Relaxed structures from a DFT study of Ru at the coincidence interface of Mo(110) with TiN(001)

They can include metastable forms and reference structures, such as a clean host or a free molecule. Learned potentials proposed many of the starting structures, and made any amorphous part.

A slab (Mo69N40RuTi40), relaxed in r2SCAN with the first 32 atoms held:
150
Lattice="8.1857 0 0 1.819 10.29 0 0 0 33.25" pbc="T T F"
N 4.089 0.005 12.863
N 6.086 2.062 12.922
N 3.911 8.238 12.922
N 8.182 0.005 13.041
Ti 6.168 0.064 13.035
Ti 4.034 2.011 12.991
Ti 6.02 4.098 13.034
Ti 3.977 6.202 13.034
Ti 5.963 8.289 12.991
Ti 3.829 10.236 13.035
N 2.019 2.01 13.082
Ti 8.172 2.113 13.133
N 4.009 4.092 13.115
N 8.086 4.113 13.121
Ti 1.993 4.152 13.093
Ti 8.005 6.148 13.093
N 1.911 6.187 13.121
N 5.988 6.208 13.115
Ti 1.825 8.187 13.133
N 7.979 8.29 13.082
Mo 4.084 3.924 15.32
Mo 5.913 6.376 15.32
Mo 2.296 1.404 15.428
Mo 7.701 8.896 15.428
Mo 7.676 1.217 15.636
Mo 5.024 1.285 15.592
Mo 6.889 3.854 15.612
Mo 3.108 6.446 15.612
Mo 4.973 9.015 15.592
Mo 2.321 9.083 15.636
Mo 1.295 3.851 15.683
Mo 8.702 6.449 15.683
N 2.042 0.005 6.498
N 6.136 0.005 6.498
N 4.044 2.067 6.505
N 8.138 2.067 6.509
N 1.952 4.123 6.532
N 6.045 4.124 6.524
N 3.952 6.176 6.524
N 8.045 6.177 6.532
N 1.859 8.233 6.51
N 5.954 8.233 6.505
Ti 4.089 0.005 6.669
Ti 8.182 0.005 6.69
Ti 1.997 2.068 6.703
Ti 6.091 2.069 6.685
Ti 3.998 4.124 6.713
Ti 8.091 4.125 6.714
Ti 1.906 6.175 6.714
Ti 5.999 6.175 6.713
Ti 3.906 8.23 6.686
Ti 8 8.232 6.703
Ti 2.038 0.005 8.713
N 4.089 0.005 8.677
Ti 6.14 0.005 8.713
N 8.182 0.005 8.716
N 1.997 2.065 8.736
Ti 4.042 2.066 8.722
N 6.092 2.065 8.701
Ti 8.14 2.064 8.722
Ti 1.952 4.12 8.746
Ti 6.044 4.125 8.739
N 8.092 4.122 8.747
N 1.906 6.178 8.747
Ti 3.953 6.175 8.739
Ti 8.045 6.179 8.746
Ti 1.857 8.236 8.722
N 3.905 8.235 8.701
Ti 5.956 8.234 8.722
N 8.001 8.235 8.735
N 3.998 4.122 8.752
N 6 6.178 8.752
Ti 4.089 0.005 10.83
Ti 6.102 2.06 10.843
Ti 3.895 8.24 10.843
N 2.038 0.005 10.872
N 6.14 0.005 10.872
Ti 8.182 0.005 10.861
Ti 1.989 2.057 10.88
N 4.042 2.064 10.872
N 8.141 2.062 10.905
N 1.951 4.12 10.932
Ti 3.994 4.117 10.909
N 6.047 4.125 10.903
Ti 8.098 4.114 10.885
Ti 1.9 6.186 10.885
N 3.951 6.176 10.903
Ti 6.003 6.183 10.908
N 8.047 6.18 10.932
N 1.856 8.238 10.904
N 5.956 8.236 10.872
Ti 8.008 8.243 10.879
Mo 4.087 0.007 17.676
Mo 3.176 2.605 17.732
Mo 5.88 2.582 17.711
Mo 5 5.152 17.712
Mo 4.116 7.719 17.715
Mo 6.82 7.699 17.727
Mo 1.365 0.047 17.776
Mo 0.459 2.553 17.788
Mo 2.302 5.143 17.77
Mo 7.696 5.157 17.77
Mo 9.537 7.749 17.788
Mo 8.63 10.258 17.781
Mo 2.289 1.29 19.977
Mo 4.994 1.297 19.982
Mo 7.709 1.296 19.986
Mo 1.354 3.868 19.985
Mo 4.103 3.857 19.972
Mo 6.816 3.868 19.978
Mo 3.184 6.436 19.967
Mo 5.901 6.438 19.97
Mo 8.638 6.443 19.975
Mo 2.29 9.007 19.983
Mo 5 9.011 19.969
Mo 7.706 9.018 19.97
Mo 1.364 0.013 22.208
Mo 4.097 0.018 22.228
Mo 6.828 0.004 22.199
Mo 3.167 2.587 22.206
Mo 5.891 2.564 22.224
Mo 8.637 2.574 22.215
Mo 2.276 5.149 22.191
Mo 4.994 5.144 22.203
Mo 7.71 5.138 22.216
Mo 4.107 7.732 22.206
Mo 6.819 7.731 22.2
Mo 9.546 7.727 22.191
Mo 2.28 1.283 24.449
Mo 4.997 1.294 24.416
Mo 1.34 3.878 24.412
Mo 3.184 6.43 24.431
Mo 5.918 6.435 24.442
Mo 8.651 6.469 24.394
Mo 2.29 9.005 24.412
Mo 7.703 1.304 24.454
Mo 6.792 3.829 24.458
Mo 4.107 3.854 24.454
Mo 5.01 9.011 24.462
Mo 7.701 9.028 24.452
Ru 7.782 5.185 26.395
Mo 4.986 5.195 26.533
Mo 4.08 7.646 26.525
Mo 6.794 7.708 26.508
Mo 9.52 7.742 26.533
Mo 1.246 0.027 26.569
Mo 0.542 2.56 26.582
Mo 2.951 2.715 26.596
Mo 2.323 5.1 26.588
Mo 8.827 10.145 26.583

A slab (Mo70N40RuTi40), relaxed in r2SCAN with the first 32 atoms held:
151
Lattice="8.1857 0 0 1.819 10.29 0 0 0 33.25" pbc="T T F"
N 4.089 0.005 12.863
N 6.086 2.062 12.922
N 3.911 8.238 12.922
N 8.182 0.005 13.041
Ti 6.168 0.064 13.035
Ti 4.034 2.011 12.991
Ti 6.02 4.098 13.034
Ti 3.977 6.202 13.034
Ti 5.963 8.289 12.991
Ti 3.829 10.236 13.035
N 2.019 2.01 13.082
Ti 8.172 2.113 13.133
N 4.009 4.092 13.115
N 8.086 4.113 13.121
Ti 1.993 4.152 13.093
Ti 8.005 6.148 13.093
N 1.911 6.187 13.121
N 5.988 6.208 13.115
Ti 1.825 8.187 13.133
N 7.979 8.29 13.082
Mo 4.084 3.924 15.32
Mo 5.913 6.376 15.32
Mo 2.296 1.404 15.428
Mo 7.701 8.896 15.428
Mo 7.676 1.217 15.636
Mo 5.024 1.285 15.592
Mo 6.889 3.854 15.612
Mo 3.108 6.446 15.612
Mo 4.973 9.015 15.592
Mo 2.321 9.083 15.636
Mo 1.295 3.851 15.683
Mo 8.702 6.449 15.683
Ru 4.029 5.805 4.817
Ti 4 4.137 6.43
N 2.044 0.015 6.494
N 6.134 0.002 6.503
N 4.045 2.069 6.506
N 8.138 2.069 6.522
N 8.043 6.171 6.521
N 1.857 8.243 6.521
N 5.955 8.241 6.521
N 1.942 4.106 6.595
N 6.066 4.099 6.601
Ti 1.89 6.18 6.629
Ti 6.012 6.181 6.586
Ti 4.096 0.002 6.672
Ti 8.176 0.007 6.693
Ti 1.994 2.061 6.711
Ti 6.095 2.065 6.697
Ti 8.093 4.117 6.731
N 3.947 6.215 6.718
Ti 8.002 8.236 6.7
Ti 3.901 8.271 6.654
Ti 2.043 0.004 8.716
N 4.089 0.008 8.675
Ti 6.136 0.005 8.719
N 8.182 0.004 8.716
N 1.996 2.069 8.736
Ti 4.041 2.081 8.73
N 6.092 2.067 8.704
Ti 8.14 2.068 8.733
N 3.999 4.12 8.732
N 8.091 4.122 8.744
N 1.905 6.177 8.716
Ti 3.956 6.159 8.747
N 6 6.177 8.714
Ti 1.863 8.226 8.718
N 3.906 8.235 8.691
Ti 5.951 8.225 8.717
N 8 8.232 8.729
Ti 1.978 4.13 8.755
Ti 6.018 4.133 8.752
Ti 8.044 6.175 8.776
Ti 4.091 0.004 10.825
Ti 6.1 2.062 10.835
Ti 3.896 8.241 10.842
N 2.038 0.004 10.873
N 6.14 0.004 10.874
Ti 8.18 0.005 10.857
Ti 1.99 2.057 10.865
N 4.041 2.067 10.871
N 8.141 2.061 10.909
N 1.952 4.119 10.94
N 6.044 4.125 10.911
Ti 8.098 4.113 10.871
Ti 1.895 6.186 10.886
N 3.951 6.176 10.887
Ti 6.008 6.183 10.927
N 8.047 6.179 10.937
N 1.857 8.238 10.907
N 5.956 8.235 10.874
Ti 8.007 8.241 10.866
Ti 3.993 4.117 10.957
Mo 4.09 0.005 17.676
Mo 3.177 2.599 17.726
Mo 5.879 2.58 17.71
Mo 4.999 5.15 17.711
Mo 4.117 7.72 17.71
Mo 6.82 7.7 17.725
Mo 1.367 0.045 17.778
Mo 0.46 2.551 17.788
Mo 2.305 5.143 17.766
Mo 7.694 5.157 17.766
Mo 9.537 7.749 17.789
Mo 8.631 10.255 17.778
Mo 2.295 1.281 19.976
Mo 4.995 1.294 19.977
Mo 7.708 1.29 19.986
Mo 1.358 3.857 19.974
Mo 4.103 3.859 19.971
Mo 6.818 3.865 19.973
Mo 3.181 6.435 19.972
Mo 5.896 6.44 19.971
Mo 8.64 6.443 19.974
Mo 2.291 9.01 19.986
Mo 5.003 9.006 19.978
Mo 7.704 9.019 19.977
Mo 1.356 0.01 22.209
Mo 4.09 0.005 22.249
Mo 6.824 0 22.209
Mo 0.463 2.577 22.198
Mo 3.176 2.584 22.209
Mo 5.884 2.556 22.21
Mo 7.72 5.138 22.183
Mo 2.279 5.161 22.183
Mo 5 5.15 22.194
Mo 4.115 7.744 22.21
Mo 6.823 7.715 22.21
Mo 9.536 7.722 22.198
Mo 2.284 1.271 24.447
Mo 7.694 1.313 24.428
Mo 1.34 3.866 24.418
Mo 4.106 3.855 24.435
Mo 6.826 3.875 24.382
Mo 3.174 6.424 24.382
Mo 5.893 6.444 24.437
Mo 8.659 6.434 24.418
Mo 2.307 8.986 24.428
Mo 7.716 9.028 24.447
Mo 4.993 1.312 24.473
Mo 5.007 8.987 24.472
Mo 3.047 2.578 26.508
Mo 8.611 2.616 26.514
Mo 1.39 7.685 26.514
Mo 6.956 7.724 26.509
Mo 1.168 0.108 26.577
Mo 2.335 5.09 26.559
Mo 7.667 5.212 26.559
Mo 8.835 10.193 26.577
Mo 5.411 4.015 26.747
Mo 4.591 6.285 26.749
